Relaxed surfaces of CdZnS2 (I-42d)

Miller indices refer to the conventional cell with roughly a = 5.7 Å, c = 11.1 Å. A slab's termination, or an adsorbate's site, needn't be the most stable one. Unless it was free, the lattice is the bulk crystal's, which may come from another functional.

A (110) slab (6 Cd, 12 S and 6 Zn atoms), relaxed in r2SCAN:
24
Lattice="6.8491 0 0 -2.1702 6.4961 0 0 0 24.6301" pbc="T T F"
S -1.093 5.574 7.063
S 3.518 2.57 7.289
Cd 3.18 0.168 7.728
Zn 5.538 3.455 7.781
S 0.17 2.482 9.214
Zn 2.413 3.208 9.218
Cd -2.118 6.436 9.201
S 2.382 5.535 9.488
S 3.45 2.29 11.155
Cd -1.027 3.196 11.368
S -0.926 5.742 11.382
Zn 1.312 6.448 11.375
S 2.498 5.742 13.248
Cd 2.398 3.196 13.262
Zn -2.113 6.448 13.255
S 0.026 2.29 13.475
S -1.042 5.535 15.142
S 3.594 2.482 15.416
Zn -1.011 3.208 15.412
Cd 1.306 6.436 15.429
Zn 2.113 3.455 16.849
Cd 6.605 0.168 16.902
S 0.094 2.57 17.341
S 2.332 5.574 17.567

A (102) slab (12 Cd, 24 S and 12 Zn atoms), relaxed in r2SCAN:
48
Lattice="5.6609 0 0 0 15.866 0 0 0 24.5353" pbc="T T F"
S 4.315 2.147 7.054
S 4.423 5.949 7.152
S 4.072 13.863 7.181
S 4.174 9.729 7.297
Cd 5.369 0.021 7.715
Zn 5.367 4.002 7.775
Zn 5.36 7.889 7.817
Cd 5.356 11.841 7.751
Cd 2.922 1.964 9.15
Cd 2.9 5.935 9.155
Zn 2.893 9.871 9.213
Zn 2.926 13.837 9.187
S 1.457 8.014 9.255
S 1.652 11.86 9.305
S 1.341 3.942 9.356
S 1.527 15.715 9.419
S 4.333 13.926 11.108
S 4.49 1.905 11.209
S 4.135 9.848 11.249
Zn 0.062 3.898 11.339
S 4.285 5.75 11.337
Cd 0.093 11.816 11.342
Zn 0.09 15.791 11.3
Cd 0.051 7.851 11.387
Cd 2.882 1.883 13.148
S 1.454 3.984 13.198
Zn 2.893 5.835 13.196
Zn 2.921 9.808 13.235
Cd 2.923 13.784 13.194
S 1.659 7.828 13.327
S 1.305 15.751 13.286
S 1.503 11.674 13.428
S 4.358 9.884 15.116
S 4.171 5.792 15.179
S 4.482 13.74 15.23
S 4.288 1.719 15.28
Zn 0.095 11.763 15.349
Zn 0.062 15.729 15.322
Cd 0.069 3.798 15.38
Cd 0.092 7.77 15.385
Zn 2.529 1.845 16.718
Zn 2.536 5.732 16.76
Cd 2.539 9.713 16.821
Cd 2.526 13.758 16.784
S 1.343 0.005 17.238
S 1.593 3.784 17.383
S 1.241 11.737 17.354
S 1.485 7.586 17.481

A (100) slab (8 Cd, 16 S and 8 Zn atoms), relaxed in r2SCAN:
32
Lattice="5.6609 0 0 0 11.1152 0 0 0 25.7018" pbc="T T F"
Cd 5.598 0.108 8.286
Zn 0.059 5.455 8.307
S 1.493 7.021 8.369
S 3.911 9.632 8.538
S 4.265 3.924 8.555
S 1.644 1.627 8.749
Zn 2.831 0.018 10.014
Cd 2.838 5.526 9.977
Cd 5.615 8.329 9.973
Zn 0.041 2.782 10.055
S 4.295 1.36 11.291
S 1.557 9.725 11.405
S 1.232 4.212 11.466
S 4.237 6.919 11.586
Cd 2.86 2.802 12.806
Zn 2.808 8.319 12.801
Zn 5.639 5.576 12.9
Cd 0.029 11.092 12.896
S 1.406 6.975 14.116
S 4.062 9.682 14.236
S 4.388 4.169 14.297
S 1.465 1.419 14.411
Zn 2.872 11.112 15.646
Zn 0.001 2.761 15.688
Cd 2.785 5.565 15.729
Cd 0.007 8.368 15.725
S 4.475 1.152 16.953
S 1.435 9.97 17.147
S 1.08 4.262 17.163
S 4.323 6.873 17.333
Cd 2.767 2.671 17.416
Zn 2.889 8.439 17.395
